Relaxed structures: Pnma SrSnO3(001) on F-43m ZnSe(110)

1 cell of SrSnO3(001) on 2 of ZnSe(110), with [100] along [001]; the film is strained by −1.2% and −1.3% in the plane and +1.0% along its normal. The learned potential PET-MAD placed the film on the substrate, for up to three pairs of terminations. DFT then relaxed up to 6 Å on each side of the interface, with the rest of the substrate held and the rest of the film rigid, and the same atoms of each slab alone.

The interface (42 O, 20 Se, 14 Sn, 14 Sr and 20 Zn atoms), relaxed in r2SCAN+rVV10:
110
Lattice="0 5.6447 0 -7.9828 0 0 0 0 53.76" pbc="T T F"
Se -3.995 4.357 7.223
Se -0.003 4.357 7.223
Zn -5.992 3.236 7.855
Zn -2 3.236 7.855
Zn -3.991 5.633 9.291
Zn 0.001 5.633 9.291
Se -5.988 1.408 9.393
Se -1.996 1.408 9.393
Se -3.991 4.252 11.347
Se 0 4.252 11.347
Zn -5.986 2.833 11.391
Zn -1.994 2.833 11.391
Zn -3.991 0 13.361
Zn 0 0 13.361
Se -5.987 1.411 13.361
Se -1.996 1.411 13.361
Zn -5.987 2.822 15.356
Zn -1.996 2.822 15.356
Se -3.991 4.234 15.356
Se 0 4.234 15.356
Zn -3.991 0 17.352
Zn 0 0 17.352
Se -5.987 1.411 17.352
Se -1.996 1.411 17.352
Zn -5.987 2.822 19.348
Zn -1.996 2.822 19.348
Se -3.991 4.234 19.348
Se 0 4.234 19.348
Zn -3.992 0.001 21.338
Zn -0.004 0.001 21.338
Se -5.989 1.405 21.347
Se -1.998 1.409 21.338
Se -3.994 4.212 23.321
Se -0.005 4.212 23.321
Zn -5.991 2.804 23.35
Zn -1.999 2.78 23.359
Zn -7.913 0.009 25.247
Zn -4.074 0.009 25.245
Se -2.002 1.403 25.353
Se -5.993 1.54 25.421
O -7.851 4.688 26.986
O -4.149 4.687 26.985
Sr -2.01 3.472 27.669
Sr -6.001 3.345 28.063
O -2.01 0.289 28.349
Sn -4.006 0.469 28.359
Sn -0.015 0.469 28.36
O -6.002 0.738 28.625
O -3.75 2.313 29.163
O -0.27 2.313 29.164
O -3.957 5.034 30.038
O -0.064 5.034 30.04
O -6.002 3.194 30.669
Sn -4.012 3.261 31.019
Sn -0.009 3.261 31.021
Sr -2.011 0.534 31.084
Sr -6.002 0.296 31.198
O -2.011 3.212 31.396
O -7.782 1.67 32.321
O -4.222 1.672 32.324
O -7.707 4.46 32.687
O -4.297 4.463 32.684
O -2.011 0.333 33.547
Sr -6 3.093 33.936
Sn -4.006 0.403 33.955
Sn -0.015 0.404 33.954
Sr -2.012 3.358 33.972
O -6.002 0.47 34.359
O -3.717 1.987 35.224
O -0.308 1.991 35.221
O -3.719 4.808 35.572
O -0.302 4.813 35.575
O -6.002 3.285 36.437
Sr -2.012 0.534 36.824
Sn -4.006 3.225 36.843
Sn -0.015 3.226 36.844
Sr -5.998 0.272 36.861
O -2.01 3.161 37.248
O -7.708 1.636 38.108
O -4.292 1.639 38.111
O -7.707 4.46 38.465
O -4.297 4.463 38.461
O -2.011 0.333 39.325
Sn -4.006 0.403 39.732
Sn -0.015 0.404 39.731
Sr -6 3.093 39.713
Sr -2.012 3.358 39.75
O -6.002 0.47 40.136
O -3.717 1.987 41.001
O -0.308 1.991 40.998
O -3.719 4.808 41.349
O -0.302 4.813 41.353
O -6.002 3.321 42.214
Sr -6.002 0.223 42.564
Sr -2.012 0.513 42.604
Sn -4.008 3.223 42.635
Sn -0.012 3.224 42.635
O -2.01 3.127 43.056
O -7.746 1.508 43.699
O -4.262 1.511 43.702
O -7.746 4.399 44.343
O -4.256 4.401 44.34
O -2.009 0.103 45.334
Sn -7.936 0.502 45.428
Sn -4.062 0.503 45.428
Sr -2.007 3.222 45.579
Sr -5.999 3.203 45.843
O -6 0.075 46.014
O -3.925 2.107 46.526
O -0.089 2.107 46.525

The strained slab of Pnma SrSnO3(001) alone (42 O, 14 Sn and 14 Sr atoms), relaxed in r2SCAN+rVV10:
70
Lattice="0 5.6447 0 -7.9828 0 0 0 0 33.6" pbc="T T F"
O -7.916 4.329 7.118
O -4.093 4.329 7.117
O -2.013 0.67 7.645
Sr -2.013 3.223 7.763
Sr -6.004 3.199 8.054
Sn -3.952 0.277 8.219
Sn -0.073 0.277 8.22
O -6.004 0.662 8.322
O -3.753 2.027 9.295
O -0.272 2.027 9.295
O -3.762 4.918 9.944
O -0.262 4.919 9.946
O -6.004 3.295 10.583
Sr -6.004 0.267 11.041
Sn -4.006 3.203 11.001
Sn -0.019 3.202 11.002
Sr -2.013 0.558 11.076
O -2.013 3.102 11.426
O -7.712 1.621 12.286
O -4.297 1.623 12.288
O -7.71 4.425 12.648
O -4.3 4.428 12.644
O -2.013 0.298 13.508
Sn -4.009 0.367 13.915
Sn -0.018 0.369 13.915
Sr -6.003 3.058 13.896
Sr -2.015 3.322 13.933
O -6.005 0.435 14.319
O -3.72 1.951 15.184
O -0.31 1.956 15.181
O -3.722 4.773 15.533
O -0.305 4.778 15.536
O -6.005 3.25 16.397
Sr -6.001 0.236 16.821
Sr -2.014 0.499 16.785
Sn -4.009 3.19 16.803
Sn -0.018 3.191 16.804
O -2.013 3.126 17.208
O -7.711 1.601 18.069
O -4.295 1.604 18.072
O -7.71 4.425 18.425
O -4.3 4.428 18.421
O -2.013 0.298 19.285
Sn -4.009 0.367 19.692
Sn -0.018 0.369 19.692
Sr -6.003 3.058 19.674
Sr -2.015 3.322 19.71
O -6.005 0.435 20.097
O -3.72 1.951 20.962
O -0.31 1.956 20.958
O -3.722 4.773 21.31
O -0.305 4.778 21.313
O -6.005 3.286 22.174
Sr -6.004 0.188 22.524
Sr -2.014 0.478 22.565
Sn -4.011 3.188 22.596
Sn -0.015 3.188 22.596
O -2.013 3.092 23.017
O -7.749 1.472 23.66
O -4.265 1.476 23.663
O -7.749 4.364 24.304
O -4.258 4.366 24.301
O -2.011 0.068 25.295
Sn -7.939 0.467 25.388
Sn -4.065 0.468 25.389
Sr -2.01 3.187 25.539
Sr -6.002 3.168 25.803
O -6.003 0.039 25.975
O -3.928 2.072 26.486
O -0.092 2.071 26.486

The interface (42 O, 20 Se, 14 Sn, 14 Sr and 20 Zn atoms), relaxed in r2SCAN+rVV10:
110
Lattice="0 5.6447 0 -7.9828 0 0 0 0 53.76" pbc="T T F"
Se -3.995 4.357 7.125
Se -0.003 4.357 7.125
Zn -5.992 3.236 7.757
Zn -2 3.236 7.757
Zn -3.991 5.633 9.194
Zn 0.001 5.633 9.194
Se -5.988 1.408 9.295
Se -1.996 1.408 9.295
Se -3.991 4.252 11.249
Se 0 4.252 11.249
Zn -5.986 2.833 11.293
Zn -1.994 2.833 11.293
Zn -3.991 0 13.263
Zn 0 0 13.263
Se -5.987 1.411 13.263
Se -1.996 1.411 13.263
Zn -5.987 2.822 15.258
Zn -1.996 2.822 15.258
Se -3.991 4.234 15.258
Se 0 4.234 15.258
Zn -3.991 0 17.254
Zn 0 0 17.254
Se -5.987 1.411 17.254
Se -1.996 1.411 17.254
Zn -5.987 2.822 19.25
Zn -1.996 2.822 19.25
Se -3.991 4.234 19.25
Se 0 4.234 19.25
Zn -0.011 0.099 21.184
Se -5.944 1.41 21.245
Se -2.054 1.417 21.232
Zn -3.996 5.561 21.322
Se -0.008 4.202 23.055
Zn -5.987 2.867 23.199
Zn -2.021 2.861 23.203
Se -4.013 4.319 23.47
Se -1.76 1.444 25.146
Zn -7.953 5.415 25.078
Zn -4.025 0.664 25.213
Se -6.282 1.567 25.255
O -7.842 4.59 26.861
O -3.986 0.825 27.226
Sn -7.917 2.92 27.941
O -1.98 3.079 27.904
Sr -6.001 5.572 28.142
Sr -1.916 5.559 28.102
Sn -3.878 2.589 28.185
O -5.855 2.913 28.343
O -0.094 1.274 29.176
O -3.778 4.244 29.536
O -0.01 4.081 29.69
O -3.473 1.512 29.779
O -5.887 0.104 30.62
Sn -7.868 0.032 30.963
Sn -3.891 0.027 31.021
Sr -5.861 2.934 30.96
Sr -1.819 2.864 30.951
O -1.867 5.574 31.34
O -7.666 1.643 32.19
O -4.216 1.536 32.369
O -7.592 4.424 32.598
O -4.182 4.421 32.594
O -1.895 2.907 33.458
Sr -5.885 0.147 33.847
Sn -7.883 2.836 33.865
Sn -3.891 2.837 33.865
Sr -1.897 5.527 33.883
O -5.887 2.77 34.27
O -0.193 1.249 35.131
O -3.602 1.253 35.135
O -3.604 4.076 35.483
O -0.187 4.072 35.486
O -5.887 5.599 36.347
Sr -1.897 2.705 36.735
Sn -7.882 0.014 36.755
Sn -3.891 0.015 36.754
Sr -5.883 2.968 36.772
O -1.895 0.079 37.159
O -7.593 1.604 38.019
O -4.177 1.601 38.022
O -7.592 4.424 38.375
O -4.182 4.421 38.372
O -1.895 2.907 39.236
Sr -5.885 0.147 39.624
Sn -7.883 2.836 39.642
Sn -3.891 2.837 39.643
Sr -1.897 5.527 39.66
O -5.887 2.77 40.047
O -0.193 1.249 40.909
O -3.602 1.253 40.912
O -3.604 4.076 41.26
O -0.187 4.072 41.264
O -5.897 0.06 42.098
Sn -3.901 0.026 42.537
Sr -1.889 2.716 42.52
Sr -5.85 2.892 42.496
Sn -7.874 5.637 42.549
O -1.896 0.007 42.958
O -7.684 1.706 43.6
O -4.391 4.295 43.88
O -4.069 1.474 44.071
O -7.602 4.465 44.343
O -1.889 2.936 45.133
Sn -7.816 2.674 45.348
Sn -3.917 3.112 45.391
Sr -1.876 0.03 45.472
Sr -5.825 0.093 45.711
O -5.834 2.699 45.876
O -0.023 1.108 46.492
O -3.766 4.667 46.586

The strained slab of Pnma SrSnO3(001) alone (42 O, 14 Sn and 14 Sr atoms), relaxed in r2SCAN+rVV10:
70
Lattice="0 5.6447 0 -7.9828 0 0 0 0 33.6" pbc="T T F"
O -4.018 1.08 6.996
O -7.785 4.645 7.054
O -1.956 3.032 7.698
Sr -1.964 0.018 7.852
Sr -5.92 0.068 8.077
Sn -3.879 2.651 8.154
Sn -7.957 3.073 8.183
O -5.908 2.828 8.39
O -0.187 1.29 9.211
O -3.74 4.324 9.438
O -3.478 1.533 9.732
O -0.098 4.048 9.926
O -5.905 0.1 10.602
Sn -7.907 0.104 10.991
Sn -3.906 0.084 11.014
Sr -1.922 2.876 11.048
Sr -5.894 3.01 11.014
O -1.909 0.022 11.421
O -7.662 1.694 12.236
O -4.22 1.623 12.361
O -7.608 4.495 12.632
O -4.198 4.492 12.628
O -1.912 2.978 13.492
Sr -5.901 0.217 13.881
Sn -7.899 2.907 13.899
Sn -3.907 2.908 13.899
Sr -1.913 5.598 13.917
O -5.903 2.841 14.304
O -3.618 1.324 15.169
O -0.209 1.32 15.165
O -3.62 4.147 15.517
O -0.203 4.143 15.52
O -5.904 0.026 16.381
Sn -7.899 0.085 16.788
Sn -3.908 0.086 16.788
Sr -1.913 2.776 16.769
Sr -5.9 3.039 16.806
O -1.911 0.15 17.193
O -7.609 1.675 18.053
O -4.193 1.672 18.056
O -7.608 4.495 18.41
O -4.198 4.492 18.406
O -1.912 2.978 19.27
Sr -5.901 0.217 19.658
Sn -7.899 2.907 19.676
Sn -3.907 2.908 19.677
Sr -1.913 5.598 19.695
O -5.903 2.841 20.081
O -3.618 1.324 20.946
O -0.209 1.32 20.943
O -3.62 4.147 21.294
O -0.203 4.143 21.298
O -5.914 0.131 22.132
Sr -5.866 2.963 22.53
Sn -7.89 0.063 22.583
Sn -3.917 0.097 22.571
Sr -1.906 2.787 22.554
O -1.912 0.078 22.992
O -7.7 1.777 23.633
O -4.407 4.366 23.914
O -4.085 1.545 24.105
O -7.618 4.536 24.377
O -1.905 3.007 25.167
Sn -7.832 2.745 25.382
Sn -3.933 3.183 25.425
Sr -1.892 0.101 25.506
Sr -5.841 0.164 25.745
O -5.85 2.77 25.91
O -0.04 1.179 26.526
O -3.782 4.738 26.62
